Relaxed structures: amorphous SiO2/HfO2 with an oxide layer of 75% Sc and 25% Ca

Each slab has the added oxide between SiO2 below and HfO2 above. Learned potentials melted, quenched and relaxed it. DFT then relaxed only its middle, for up to 12 steps.

A slab (Ca2Hf24O107Sc6Si24), relaxed in r2SCAN:
163
Lattice="10.5 0 0 0 10.5 0 0 0 29" pbc="T T F"
O 10.183 8.895 5.296
O 0.717 1.18 5.519
O 10.373 3.712 5.644
O 9.416 6.224 5.567
O 7.665 4.291 5.916
O 4.187 0.811 6.013
Si 0.645 10.102 5.991
O 5.076 3.48 6.059
Si 9.2 7.764 6.062
O 7.568 8.087 6.115
O 2.205 9.547 6.146
O 2.51 2.918 6.195
Si 9.216 4.729 6.22
Si 0.905 2.618 6.321
O 4.89 8.663 6.469
Si 3.995 2.358 6.587
O 5.842 6.102 6.626
Si 6.223 4.49 6.664
Si 3.746 9.859 6.687
Si 6.169 7.696 6.924
O 10.27 10.38 7.324
O 9.73 7.758 7.596
O 0.59 2.769 7.941
O 9.373 4.705 7.851
O 4.166 2.169 8.208
O 6.368 3.982 8.192
Si 9.988 9.17 8.338
O 3.679 10.112 8.307
O 6.127 0.39 8.489
O 6.428 7.874 8.548
Si 10.389 3.931 8.863
Si 4.596 0.791 8.97
O 0.977 9.071 8.958
O 8.571 9.499 9.015
Si 7.243 10.224 9.569
O 1.038 4.64 9.726
Si 6.289 4.583 9.719
O 9.406 3.159 9.873
Si 6.242 7.566 10.1
O 4.753 4.744 10.185
O 7.016 6.054 10.191
O 7.733 1.032 10.365
O 4.515 0.989 10.552
O 6.693 9.049 10.618
Si 1.085 9.428 10.637
O 7.062 3.583 10.735
Si 8.273 2.462 10.771
O 4.831 7.253 10.81
O 2.657 9.745 10.78
O 0.154 0.085 11.332
Si 1.471 4.765 11.292
Si 4.255 5.813 11.335
O 2.645 5.879 11.35
O 0.829 8.07 11.455
Si 3.671 0.105 11.642
O 2.07 3.448 12.039
O 0.193 5.305 12.095
Ca 8.461 5.044 12.234
O 8.835 2.502 12.259
O 4.675 9.725 12.495
O 2.843 1.049 12.638
O 4.793 5.43 12.79
O 8.851 7.351 12.79
O 7.97 10.078 12.876
Sc 9.723 0.891 13.014
Sc 0.368 7.092 12.974
Si 2.204 2.368 13.25
Si 8.575 8.742 13.549
O 0.778 2.065 13.945
Hf 5.955 9.794 13.956
O 10.07 9.255 14.093
O 6.868 3.536 14.25
O 9.435 4.51 14.414
O 3.234 2.803 14.463
Sc 5.193 4.689 14.548
O 7.136 5.922 14.763
O 7.554 8.596 14.775
O 5.79 0.926 14.866
Si 7.936 4.562 14.973
O 0.957 7.316 14.958
O 8.981 1.556 15.066
O 5.031 8.548 15.135
Si 0.272 8.691 15.513
Sc 10.26 2.983 15.579
Sc 7.141 1.964 15.728
Ca 3.155 7.689 15.917
O 1.51 9.635 15.924
O 4.862 6.027 16.003
Sc 6.461 7.452 16.048
Si 3.187 2.817 16.143
O 4.678 3.47 16.322
O 1.889 3.793 16.36
O 8.029 3.892 16.438
O 9.701 8.652 16.717
O 2.924 1.555 17.233
O 7.35 1.084 17.568
O 6.922 8.741 17.607
O 10.204 3.364 17.691
O 6.87 6.147 17.764
O 3.036 6.236 17.803
O 3.378 8.972 17.807
Hf 1.815 10.156 17.847
O 10.355 0.544 17.857
Hf 4.975 5.054 17.852
Hf 8.556 9.915 17.949
O 10.236 5.87 17.953
Hf 1.508 4.723 18.244
Hf 8.455 4.661 18.326
O 6.41 3.716 18.551
O 3.524 3.889 18.657
O 1.268 8.584 19.088
Hf 6.881 1.965 19.345
Hf 10.266 2.011 19.288
Hf 3.342 7.598 19.334
Hf 6.728 7.559 19.343
Hf 3.224 2.123 19.411
Hf 10.281 7.282 19.404
O 8.681 8.549 19.432
O 1.381 3.241 19.607
O 1.713 0.737 19.703
O 5.014 1.227 19.743
O 8.609 3.193 19.657
O 5.006 6.052 19.685
O 5.077 8.534 19.718
O 8.536 0.665 19.798
O 8.485 6.023 19.864
O 1.512 6.062 19.876
O 3.289 1.947 21.479
O 6.789 1.945 21.479
O 10.295 1.949 21.48
O 3.288 7.197 21.477
O 6.792 7.194 21.475
O 10.3 7.199 21.478
O 3.286 4.669 21.675
O 6.788 4.667 21.672
O 10.289 4.67 21.672
O 3.29 9.92 21.678
O 6.789 9.917 21.673
O 10.291 9.92 21.677
Hf 1.54 0.535 21.965
Hf 5.039 0.533 21.964
Hf 8.539 0.532 21.964
Hf 1.538 5.787 21.961
Hf 5.037 5.782 21.957
Hf 8.538 5.782 21.96
Hf 3.285 3.197 23.064
Hf 6.786 3.196 23.064
Hf 10.289 3.199 23.064
Hf 3.29 8.446 23.064
Hf 6.789 8.443 23.062
Hf 10.292 8.448 23.066
O 1.539 1.905 23.437
O 5.037 1.9 23.437
O 8.535 1.9 23.435
O 5.04 7.148 23.431
O 1.539 7.153 23.438
O 8.54 7.15 23.431
O 1.535 4.347 23.491
O 5.037 4.341 23.485
O 8.537 4.343 23.486
O 1.541 9.595 23.494
O 5.041 9.59 23.489
O 8.538 9.592 23.49

A slab (Ca2Hf24O107Sc6Si24), relaxed in r2SCAN:
163
Lattice="10.5 0 0 0 10.5 0 0 0 29" pbc="T T F"
O 1.71 0.561 5.31
O 2.025 3.406 5.437
O 8.828 3.955 5.748
O 2.77 6.049 5.699
O 9.518 6.581 5.689
O 4.935 7.755 5.813
O 2.35 8.626 5.817
O 10.242 9.147 5.783
Si 1.447 2 6.03
O 10.325 1.927 6.153
Si 1.227 9.735 6.153
O 7.623 1.511 6.258
Si 3.375 7.465 6.268
Si 2.111 4.739 6.413
O 7.717 8.217 6.364
Si 8.882 2.516 6.525
Si 9.522 5.212 6.532
Si 9.323 7.994 6.472
Si 6.15 8.318 6.784
O 0.576 4.932 6.912
O 5.924 9.937 6.876
Si 6.875 0.625 7.424
O 2.175 1.933 7.488
O 3.033 4.495 7.709
O 1.116 10.161 7.742
O 8.635 5.38 7.9
O 3.365 7.484 7.893
O 9.944 7.774 7.978
O 8.842 2.826 8.123
O 5.944 7.46 8.164
O 8.086 10.448 8.269
O 5.98 1.523 8.416
Si 1.67 0.915 8.64
Si 8.258 4.146 8.875
Si 4.543 7.228 8.983
O 6.67 3.954 9.098
Si 3.378 4.428 9.274
O 2.854 0.285 9.534
Si 5.79 2.671 9.539
O 4.262 3.111 9.539
O 4.243 5.763 9.627
Si 10.179 7.99 9.558
O 0.777 1.799 9.67
Si 8.222 10.276 9.889
O 1.234 7.955 10.035
O 4.588 8.342 10.128
O 9.553 9.403 10.07
O 2.067 4.124 10.2
O 9.015 4.229 10.275
O 9.39 6.886 10.458
O 6.873 9.613 10.524
O 8.459 1.117 10.777
Si 1.436 2.758 10.836
O 6.168 2.235 11.05
Si 2.949 0.334 11.152
Si 5.429 9.217 11.19
O 4.483 0.013 11.511
O 2.514 1.829 11.635
Si 1.669 8.144 11.621
Si 9.394 3.942 11.8
O 1.889 9.786 11.834
Si 7.46 1.755 11.915
O 0.289 3.163 11.885
Si 9.478 6.913 12.093
O 2.942 7.341 12.102
O 8.181 3.118 12.501
O 0.339 7.708 12.465
O 9.474 5.341 12.606
O 5.68 8.502 12.595
O 8.174 7.472 12.806
O 7.165 0.772 13.134
Sc 4.097 7.715 13.647
Sc 7.712 9.301 13.586
Ca 7.343 5.525 14.065
O 4.936 5.827 14.195
O 2.737 8.963 14.473
O 9.588 9.409 14.464
Sc 0.856 10.323 14.568
O 0.183 1.645 14.937
O 6.492 9.343 15.055
Ca 6.07 1.004 15.537
O 8.229 4.114 15.61
O 0.611 6.837 15.626
Si 4.468 5.7 15.764
O 7.976 6.931 15.763
O 2.972 5.177 16.063
O 4.604 7.348 16.109
Hf 9.486 2.576 16.165
Sc 9.812 8.262 16.155
Sc 2.975 8.827 16.432
O 5.555 4.762 16.548
O 1.049 9.748 16.482
O 4.232 10.365 16.5
O 8.078 1.262 16.656
Hf 6.551 8.216 16.701
Hf 1.291 5.753 17.017
O 10.3 4.326 17.072
Hf 8.493 5.472 17.205
O 8.274 9.134 17.2
O 5.701 1.947 17.684
O 2.425 7.218 17.856
O 10.157 1.757 18.006
O 9.885 6.848 17.953
O 2.816 1.762 18.126
O 6.824 6.677 18.086
Sc 1.277 0.449 18.292
Hf 5.919 3.797 18.253
Hf 4.477 0.493 18.434
O 5.743 9.226 18.417
Hf 8.577 0.26 18.488
O 7.922 4.073 18.568
O 2.857 9.663 18.882
O 10.315 9.718 18.938
O 4.336 4.185 19.288
O 1.177 4.099 19.453
Hf 10.035 2.926 19.731
Hf 2.834 7.85 19.694
Hf 9.709 7.952 19.744
Hf 2.851 2.966 19.767
Hf 6.513 7.836 19.772
O 8.005 9.241 19.819
O 8.433 1.565 20.039
O 4.379 1.443 20.215
O 1.05 1.599 20.19
O 1.056 7.128 20.235
O 4.61 7.089 20.172
O 8.171 6.724 20.272
O 2.85 2.809 21.864
O 6.351 2.816 21.869
O 9.844 2.813 21.858
O 2.859 8.057 21.859
O 6.365 8.064 21.863
O 9.849 8.059 21.854
O 9.852 0.285 22.048
O 2.857 0.282 22.051
O 6.355 0.286 22.058
O 2.855 5.53 22.059
O 6.354 5.536 22.066
O 9.854 5.53 22.055
Hf 1.103 1.397 22.337
Hf 4.606 1.4 22.349
Hf 8.103 1.404 22.343
Hf 1.104 6.643 22.341
Hf 4.606 6.648 22.348
Hf 8.107 6.652 22.345
Hf 9.851 4.06 23.447
Hf 2.857 9.311 23.442
Hf 6.36 9.314 23.448
Hf 9.855 9.313 23.438
Hf 2.851 4.059 23.451
Hf 6.352 4.066 23.455
O 1.096 2.763 23.812
O 4.598 2.766 23.825
O 8.104 2.771 23.821
O 1.105 8.016 23.807
O 4.61 8.017 23.818
O 8.115 8.02 23.82
O 1.102 5.207 23.875
O 4.599 5.209 23.879
O 8.104 5.214 23.876
O 1.106 10.457 23.862
O 4.605 10.457 23.872
O 8.108 10.464 23.869

A slab (Ca2Hf24O107Sc6Si24), relaxed in r2SCAN:
163
Lattice="10.5 0 0 0 10.5 0 0 0 29" pbc="T T F"
O 8.546 9.016 5.312
O 9.991 1.163 5.509
O 8.214 6.169 5.542
O 1.482 3.083 5.937
O 9.409 3.753 5.955
O 6.736 4.058 6.138
Si 7.879 7.685 6.076
Si 9.007 10.452 6.064
O 2.165 5.665 6.221
O 6.249 7.796 6.231
O 7.59 0.715 6.28
Si 10.462 2.546 6.298
Si 8.198 4.75 6.385
O 3.49 7.952 6.524
O 4.088 3.887 6.558
Si 2.477 4.132 6.705
O 5.176 10.099 6.747
Si 4.969 8.501 6.969
Si 2.273 7.023 7.119
Si 5.566 3.624 7.186
O 0.841 7.789 7.168
Si 6.334 0.602 7.299
O 9.816 9.944 7.389
O 5.664 2.043 7.499
O 8.616 7.689 7.513
O 10.492 2.224 7.881
Si 10.016 8.405 7.89
O 8.33 4.993 8.002
O 2.137 4.033 8.29
O 5.89 4.426 8.585
O 2.608 6.528 8.644
O 4.992 8.235 8.558
O 6.987 0.029 8.664
Si 1.05 2.966 8.991
Si 7.31 4.896 9.266
O 10.254 8.45 9.473
O 1.942 1.904 9.858
O 0.09 3.732 10.059
O 6.949 6.19 10.134
Si 2.55 6.797 10.185
Si 4.824 8.361 10.172
Si 6.865 0.095 10.309
O 7.989 3.91 10.356
O 3.427 5.522 10.534
O 3.236 8.251 10.489
O 5.553 9.682 10.613
O 1.128 6.763 10.883
Si 10.424 7.849 10.959
O 8.229 10.101 10.962
O 6.309 1.418 11.106
Si 9.37 3.573 11.126
Si 2.433 1.899 11.443
O 9.159 7.05 11.491
O 5.332 7.42 11.487
Si 6.248 6.078 11.596
O 3.73 0.947 11.695
O 9.23 2.136 11.815
O 2.887 3.41 11.856
O 5.35 4.737 11.852
Si 3.725 4.756 11.89
Sc 9.755 0.265 12.005
O 0.336 9.037 12.007
Si 5.212 1.298 12.333
O 1.17 1.445 12.327
O 9.68 4.398 12.511
O 3.31 5.894 13.001
O 7.101 6.059 12.951
O 5.169 2.565 13.245
Hf 9.114 6.23 13.284
O 5.659 0.009 13.391
Sc 10.498 2.582 13.691
O 0.637 6.577 13.665
Ca 4.665 8.275 13.735
Si 2.197 6.534 14.005
O 9.978 0.433 14.089
O 9.111 8.093 14.09
Sc 0.452 8.892 14.125
O 2.483 8.134 14.177
O 1.486 3.716 14.317
Ca 6.502 3.723 14.371
Si 6.121 0.091 14.989
O 8.759 2.82 14.953
O 2.601 5.675 15.34
O 8.36 5.915 15.347
O 7.518 9.759 15.29
O 6.379 1.591 15.533
O 4.962 9.73 15.735
Sc 8.769 0.869 15.819
Si 1.434 4.29 15.833
O 4.946 7.034 15.752
Hf 8.619 7.825 16.037
O 0.293 5.48 16.111
O 10.324 8.975 16.132
O 0.447 3.011 16.404
O 5.25 3.955 16.421
Sc 9.154 4.245 16.352
Hf 4.106 5.463 16.731
Hf 5.245 8.411 17.239
O 2.29 4.504 17.336
O 7.158 8.027 17.513
O 9.815 0.706 17.59
Hf 6.113 2.321 17.567
O 7.641 3.727 17.556
O 7.301 0.708 17.654
O 1.85 0.543 17.805
O 1.782 7.781 17.761
O 9.534 7.125 17.901
Hf 0.583 9.518 17.986
Hf 0.76 5.979 18.067
Sc 0.593 2.309 18.325
O 4.416 6.719 18.294
O 4.493 1.773 18.454
O 10.043 4.443 18.485
O 4.194 9.31 18.71
Hf 8.392 0.583 19.322
Hf 3.143 0.698 19.34
O 9.59 9.336 19.344
Hf 3.007 7.732 19.431
Hf 8.174 7.763 19.385
Hf 8.342 3.943 19.46
O 9.539 2.24 19.627
O 6.987 2.379 19.729
O 1.892 2.195 19.836
O 7.495 5.868 19.79
O 1.756 6.115 19.802
O 1.835 9.385 19.843
O 7.09 9.381 19.881
O 3.06 0.618 21.499
O 8.312 0.62 21.508
O 3.059 4.122 21.501
O 8.309 4.123 21.508
O 3.061 7.62 21.499
O 8.312 7.619 21.506
O 0.533 0.625 21.699
O 5.785 0.627 21.698
O 0.531 4.124 21.696
O 5.784 4.126 21.699
O 0.534 7.624 21.698
O 5.785 7.626 21.701
Hf 1.647 2.376 21.983
Hf 6.899 2.376 21.99
Hf 1.648 5.874 21.984
Hf 6.899 5.875 21.992
Hf 1.649 9.374 21.984
Hf 6.9 9.376 21.991
Hf 4.312 0.624 23.084
Hf 9.564 0.624 23.091
Hf 4.312 4.124 23.085
Hf 9.564 4.124 23.09
Hf 4.312 7.624 23.086
Hf 9.564 7.624 23.09
O 0.21 2.375 23.512
O 3.017 2.373 23.454
O 5.458 2.375 23.512
O 8.269 2.376 23.463
O 0.212 5.873 23.51
O 3.019 5.876 23.456
O 5.459 5.874 23.513
O 8.27 5.876 23.466
O 0.211 9.375 23.511
O 3.019 9.372 23.457
O 5.459 9.377 23.512
O 8.271 9.372 23.465

A slab (Ca2Hf24O107Sc6Si24), relaxed in r2SCAN:
163
Lattice="10.5 0 0 0 10.5 0 0 0 29" pbc="T T F"
O 1.194 2.421 5.367
O 9.444 0.815 5.727
O 1.853 4.984 5.75
O 3.773 2.955 5.792
O 1.628 7.661 5.845
O 5.391 8.342 6.001
O 7.312 9.922 6.026
O 5.031 0.62 6.141
Si 2.246 3.444 6.085
O 3.962 6.274 6.071
O 1.341 10.381 6.146
Si 0.433 1.247 6.189
O 9.752 8.802 6.316
Si 2.404 6.354 6.44
O 6.418 5.698 6.572
Si 0.856 8.887 6.583
Si 5.823 9.786 6.615
Si 8.786 10.09 6.579
Si 4.861 2.137 6.699
O 6.269 3.005 6.711
Si 5.295 6.881 6.715
Si 6.443 4.4 7.564
O 0.125 1.775 7.692
O 2.088 3.343 7.684
O 2.34 6.485 8.069
O 1.108 8.76 8.181
O 5.719 9.681 8.243
O 8.699 10.322 8.194
O 4.353 1.982 8.251
O 5.27 7.155 8.317
O 5.158 4.375 8.56
O 7.704 4.504 8.595
Si 0.986 2.712 8.672
Si 1.553 7.498 9.082
Si 5.941 8.342 9.172
O 0.121 3.906 9.32
Si 4.387 3.165 9.36
O 7.529 8.337 9.479
Si 8.258 9.805 9.646
O 1.324 1.583 9.735
O 7.255 0.467 10.13
O 2.619 8.22 10.109
O 3.096 3.494 10.243
O 0.589 6.823 10.155
Si 7.687 4.451 10.286
O 5.323 2.46 10.478
O 5.124 8.57 10.511
O 3.51 0.27 10.684
Si 3.679 9.222 10.803
O 9.402 9.603 10.78
Si 6.612 1.669 10.949
Si 10.496 4.061 10.938
O 7.666 2.933 10.951
O 9.079 4.878 11.025
O 6.585 5.443 11.017
Sc 2.441 1.823 11.195
Si 0.898 6.679 11.767
O 0.36 2.805 11.908
O 0.919 5.069 11.862
Si 9.977 9.24 12.239
O 6.196 0.985 12.344
Si 6.411 6.358 12.376
O 10.263 7.634 12.414
O 6.937 7.892 12.368
O 3.616 8.988 12.446
O 0.764 10.149 12.589
O 2.224 6.912 12.651
O 4.803 6.484 12.806
Si 3.616 7.514 13.178
O 2.772 1.765 13.438
O 8.95 9.504 13.518
O 7.305 5.852 13.648
Sc 1.155 3.533 13.737
Si 6.462 0.989 13.923
Ca 8.486 3.82 13.92
Sc 2.276 10.081 13.923
O 7.915 1.622 14.14
Hf 7.537 8.044 14.254
O 5.344 2.057 14.527
O 0.117 5.038 14.48
O 6.316 9.968 14.544
O 10.403 2.389 14.572
Hf 9.707 0.583 14.746
O 3.428 8.125 14.675
Si 3.743 1.926 14.78
O 0.966 10.282 15.303
O 3.637 0.409 15.446
O 3.069 3.158 15.596
O 6.172 7.614 15.689
O 8.69 7.359 15.846
Sc 4.843 9.097 15.83
O 8.444 4.224 16.147
Sc 9.823 5.707 16.086
O 8.721 0.268 16.379
Ca 2.186 0.182 17.291
Sc 2.471 3.9 17.442
O 0.891 5.578 17.531
Hf 7.285 7.362 17.475
O 3.631 8.735 17.483
O 1.268 2.257 17.623
O 6.226 5.525 17.618
O 6.15 9.294 17.565
O 3.472 5.731 17.657
O 0.941 8.808 17.709
O 6.703 2.082 17.823
Hf 7.58 4.003 17.88
Hf 7.66 0.177 17.991
Hf 2.307 7.306 18.126
O 8.71 5.956 18.214
O 8.513 8.742 18.463
O 3.962 3.539 18.77
O 3.998 0.49 18.867
O 9.234 3.563 18.981
O 9.26 0.611 19.09
Hf 4.895 5.57 19.139
Hf 0.175 2.086 19.224
Hf 4.854 9.117 19.194
Hf 10.303 9.23 19.225
Hf 5.19 2.033 19.252
Hf 10.317 5.373 19.265
O 6.206 7.35 19.464
O 3.635 7.377 19.633
O 1.157 0.288 19.709
O 1.184 3.898 19.733
O 6.332 3.93 19.722
O 0.815 7.245 19.694
O 6.383 0.242 19.755
O 10.403 9.082 21.35
O 5.154 2.079 21.353
O 10.404 2.08 21.351
O 5.152 5.582 21.352
O 10.402 5.582 21.35
O 5.152 9.079 21.35
O 2.432 2.073 21.548
O 7.681 2.074 21.548
O 2.431 5.571 21.547
O 7.681 5.572 21.549
O 2.431 9.073 21.547
O 7.681 9.073 21.547
Hf 1.318 0.323 21.836
Hf 6.568 0.322 21.835
Hf 1.318 3.823 21.835
Hf 6.569 3.824 21.837
Hf 1.319 7.323 21.834
Hf 6.568 7.323 21.836
Hf 3.904 2.072 22.937
Hf 9.155 2.073 22.937
Hf 3.903 5.572 22.936
Hf 9.155 5.573 22.935
Hf 3.904 9.071 22.935
Hf 9.154 9.073 22.936
O 5.2 0.324 23.308
O 10.45 0.328 23.309
O 5.199 3.827 23.308
O 10.45 3.828 23.306
O 5.199 7.327 23.309
O 10.45 7.328 23.306
O 2.759 0.322 23.361
O 8.009 0.323 23.36
O 2.758 3.821 23.362
O 8.009 3.823 23.364
O 2.759 7.321 23.36
O 8.01 7.323 23.361

A slab (Ca2Hf24O107Sc6Si24), relaxed in r2SCAN:
163
Lattice="10.5 0 0 0 10.5 0 0 0 29" pbc="T T F"
O 4.05 3.231 5.354
O 6.595 4.036 5.427
O 1.349 4.02 5.606
O 7.47 6.649 5.617
O 6.12 1.372 5.764
O 3.249 5.728 5.837
O 5.039 7.69 5.772
Si 5.555 2.891 5.939
O 9.084 4.483 6.025
O 6.96 9.418 5.974
Si 2.902 4.169 6.087
Si 7.578 5.099 6.191
Si 6.583 7.89 6.253
O 8.576 0.774 6.445
Si 0.034 3.964 6.591
Si 3.808 7.034 6.601
Si 7.029 0.372 6.7
O 2.605 8.134 6.711
O 0.534 10.145 6.943
O 0.008 2.388 6.979
Si 9.966 0.881 7.255
O 5.448 2.96 7.545
Si 1.488 8.949 7.597
O 2.979 3.756 7.678
O 6.995 5.216 7.726
O 0.316 5.029 7.782
O 6.71 7.757 7.878
O 4.504 6.445 7.975
O 0.514 7.755 8.152
O 6.599 0.377 8.324
Si 6.077 6.374 8.445
Si 4.164 3.02 8.502
O 2.411 9.719 8.682
O 9.461 0.794 8.785
Si 0.559 6.25 8.793
O 3.743 1.508 8.911
Si 8.045 10.482 9.359
O 9.645 6.393 9.599
Si 3.192 0.208 9.703
O 1.895 6.028 9.656
O 8.654 8.975 9.695
O 4.213 3.9 9.874
O 5.905 6.38 10.066
O 4.58 9.935 10.059
Sc 3.743 5.775 10.178
Si 9.285 7.675 10.552
O 7.191 0.372 10.687
O 2.291 0.719 10.886
Si 5.772 10.165 11.135
Ca 2.065 2.718 11.45
O 0.125 7.931 11.425
O 8.088 7.043 11.476
Si 6.5 7.119 11.53
O 6.038 8.631 11.508
O 3.367 6.293 12.047
O 0.245 4.958 12.065
O 5.157 0.579 12.292
Hf 1.254 6.747 12.605
O 5.739 6.367 12.713
O 3.671 2.575 13.15
Si 4.086 1.028 13.396
O 0.703 2.566 13.352
Si 0.409 4.143 13.468
Si 4.232 6.874 13.502
O 2.697 0.183 13.604
O 1.833 4.909 13.837
O 2.705 7.686 13.796
O 7.765 9.464 13.75
O 0.093 7.186 14.218
O 4.973 8.139 14.283
O 10.065 0.032 14.589
O 9.882 4.609 14.645
Si 8.412 0.024 14.717
Sc 3.192 3.757 14.689
O 4.222 5.679 14.724
Sc 1.224 1.072 14.815
O 4.741 0.66 14.85
O 7.736 1.464 14.914
Sc 3.453 9.262 14.93
Ca 6.992 7.957 15.201
Si 10.258 6.014 15.387
O 5.118 3.575 15.618
Sc 6.068 1.797 15.827
Sc 10.347 8.761 15.767
O 2.127 2.611 15.894
O 1.751 9.759 15.89
Si 5.129 5.159 16.032
O 9.02 6.812 16.061
O 6.511 5.912 16.183
O 1.119 6.041 16.243
O 8.423 9.709 16.219
O 4.15 5.199 17.356
O 5.91 8.522 17.388
O 5.898 0.872 17.539
O 0.678 0.969 17.623
O 0.571 8.288 17.604
O 9.39 4.716 17.71
O 3.281 8.11 17.709
O 3.288 0.894 17.836
Hf 7.868 5.992 17.832
Hf 2.153 6.379 17.914
Hf 2.054 2.525 17.998
O 6.835 4.016 18.036
O 8.222 1.415 18.139
Hf 2.025 9.779 18.102
Hf 7.324 9.817 18.076
O 1.682 4.46 18.236
O 8.32 7.981 18.181
Si 7.452 2.714 18.825
O 6.116 6.302 19.125
Hf 4.886 8.044 19.098
Hf 4.757 0.934 19.274
Hf 9.994 1.039 19.299
Hf 4.977 4.626 19.309
Hf 9.948 8.072 19.346
Hf 10.402 4.611 19.377
O 0.84 6.502 19.43
O 3.597 2.871 19.491
O 0.71 2.64 19.56
O 0.694 9.837 19.614
O 5.979 9.764 19.62
O 6.116 2.501 19.728
O 3.604 6.217 19.683
O 3.448 9.734 19.726
O 8.699 9.878 19.729
O 8.719 3.029 19.816
O 8.847 6.164 19.783
O 4.663 1.047 21.428
O 9.912 1.048 21.422
O 4.661 4.543 21.429
O 9.91 4.545 21.424
O 4.658 8.042 21.423
O 9.908 8.043 21.417
O 2.133 1.046 21.622
O 7.38 1.043 21.619
O 2.131 4.544 21.623
O 7.38 4.542 21.622
O 2.127 8.044 21.612
O 7.378 8.043 21.611
Hf 3.247 2.796 21.913
Hf 8.496 2.793 21.906
Hf 3.244 6.296 21.907
Hf 8.494 6.294 21.901
Hf 3.244 9.793 21.904
Hf 8.494 9.793 21.899
Hf 0.658 1.043 23.01
Hf 5.909 1.041 23.013
Hf 0.655 4.544 23.012
Hf 5.908 4.542 23.014
Hf 0.655 8.044 23.004
Hf 5.907 8.041 23.007
O 1.801 2.794 23.436
O 4.61 2.796 23.393
O 7.053 2.79 23.433
O 9.859 2.796 23.384
O 1.8 6.297 23.43
O 4.609 6.297 23.384
O 7.052 6.295 23.428
O 9.857 6.299 23.38
O 1.802 9.791 23.429
O 4.61 9.792 23.379
O 7.054 9.789 23.429
O 9.859 9.795 23.374

A slab (Ca2Hf24O107Sc6Si24), relaxed in r2SCAN:
163
Lattice="10.5 0 0 0 10.5 0 0 0 29" pbc="T T F"
O 5.556 5.339 5.433
O 2.915 6.08 5.46
O 3.831 10.454 5.472
O 4.749 7.971 5.553
O 6.627 9.704 5.576
O 1.243 9.675 5.707
Si 4.431 6.442 5.938
O 7.293 3.114 5.985
O 9.223 9.119 5.975
Si 5.069 9.499 6.012
O 1.045 4.351 6.093
O 0.517 7.113 6.092
Si 2.395 0.167 6.27
O 1.891 1.73 6.325
Si 1.555 5.878 6.349
O 9.864 2.401 6.396
Si 6.113 4.17 6.431
Si 0.204 8.68 6.483
Si 7.862 9.688 6.653
Si 0.844 2.901 6.83
O 4.822 3.277 6.904
Si 8.362 2.306 6.962
O 8.015 0.734 7.141
O 4.457 6.346 7.552
O 5.171 9.845 7.611
O 6.718 4.893 7.77
O 2.683 10.059 7.757
O 1.917 5.953 7.93
O 7.599 8.615 7.868
O 0.293 8.938 8.09
O 8.348 3.036 8.433
O 0.941 3.118 8.443
Si 4.509 2.993 8.483
Si 3.371 5.82 8.615
Si 4.021 10.445 8.593
O 3.85 1.557 8.682
Si 9.266 8.819 8.898
Si 7.117 3.914 9.014
O 3.652 4.265 9.033
O 5.907 2.875 9.269
Ca 6.703 6.862 9.335
O 9.145 7.404 9.715
O 9.041 10.181 9.692
Si 0.4 3.437 9.924
O 10.161 4.9 9.912
O 3.387 6.645 9.957
O 4.157 9.915 10.079
O 7.367 4.942 10.169
O 10.109 2.123 10.393
Si 10.024 6.326 10.657
O 0.946 7.09 10.849
O 5.716 7.92 10.831
Si 9.54 0.69 10.935
O 1.655 3.683 10.906
Si 2.51 6.99 11.276
Si 4.637 8.942 11.326
O 8.171 1.186 11.736
O 3.19 8.305 11.852
O 0.015 10.387 11.857
O 9.394 6.153 12.143
Si 2.379 4.124 12.262
O 3.764 3.36 12.412
O 2.586 5.779 12.377
O 8.313 3.772 12.577
O 5.198 9.794 12.586
Si 8.157 2.222 12.989
Si 8.654 5.21 13.247
O 1.37 3.984 13.525
O 6.652 1.954 13.65
Sc 4.796 2.874 13.938
O 7.423 5.881 14.023
Ca 10.429 10.145 13.963
Hf 6.321 10.45 14.015
O 9.288 1.857 14.066
O 8.11 9.704 14.345
O 2.363 9.471 14.487
O 4.09 1.133 14.612
O 9.608 4.959 14.607
O 1.37 1.366 14.781
Sc 0.256 2.977 14.857
Sc 1.579 5.697 14.851
Si 2.68 0.461 15.079
O 4.58 4.395 15.096
O 3.334 6.619 15.53
O 0.879 7.283 15.83
O 6.101 10.167 15.922
Si 4.587 5.701 15.984
Hf 7.98 5.661 15.96
O 1.266 4.257 16.111
O 5.921 6.68 16.111
Sc 2.564 8.458 16.22
Sc 8.098 9.376 16.364
O 7.034 4.025 16.487
O 8.629 7.482 16.589
O 2.565 0.047 16.671
O 10.027 9.672 16.874
O 9.951 2.183 17.54
O 4.456 5.299 17.6
O 9.598 5.316 17.569
O 4.64 2.03 17.739
Hf 10.464 7.425 17.651
O 4.185 8.761 17.667
Sc 5.605 0.181 17.79
O 1.882 2.197 17.832
Hf 0.787 0.432 17.925
Hf 5.809 7.475 18.042
Hf 6.128 3.388 18.108
Hf 0.845 3.946 18.062
O 6.909 9.051 18.108
O 7.15 1.492 18.152
O 1.555 8.662 18.196
O 1.688 5.919 18.327
O 7.047 6.002 18.46
Hf 8.816 1.988 19.177
Hf 3.311 2.022 19.257
Hf 3.344 5.404 19.337
Hf 8.649 5.406 19.416
Hf 3.163 9.112 19.432
O 2.177 0.322 19.467
O 7.583 3.635 19.455
O 4.629 0.123 19.648
O 10.007 0.41 19.581
O 2.284 3.768 19.583
O 9.807 7.099 19.588
O 4.764 3.776 19.686
O 10.037 3.759 19.689
O 4.431 7.23 19.68
O 1.204 1.97 21.316
O 6.454 1.97 21.314
O 1.205 5.471 21.318
O 6.455 5.472 21.316
O 1.208 8.965 21.321
O 6.456 8.968 21.317
O 3.927 1.978 21.51
O 9.177 1.969 21.508
O 3.926 5.481 21.512
O 9.178 5.473 21.512
O 3.927 8.976 21.511
O 9.179 8.97 21.511
Hf 5.043 0.226 21.797
Hf 10.293 0.221 21.799
Hf 5.042 3.729 21.798
Hf 10.292 3.721 21.799
Hf 5.045 7.227 21.8
Hf 10.296 7.222 21.803
Hf 2.457 1.976 22.9
Hf 7.705 1.969 22.898
Hf 2.457 5.477 22.904
Hf 7.707 5.471 22.901
Hf 2.46 8.974 22.905
Hf 7.708 8.97 22.901
O 1.161 0.226 23.273
O 3.603 0.228 23.322
O 6.41 0.224 23.272
O 8.852 0.22 23.323
O 1.161 3.727 23.274
O 3.603 3.728 23.324
O 6.411 3.725 23.272
O 8.852 3.719 23.322
O 1.166 7.221 23.279
O 3.609 7.229 23.331
O 6.415 7.222 23.274
O 8.857 7.222 23.329
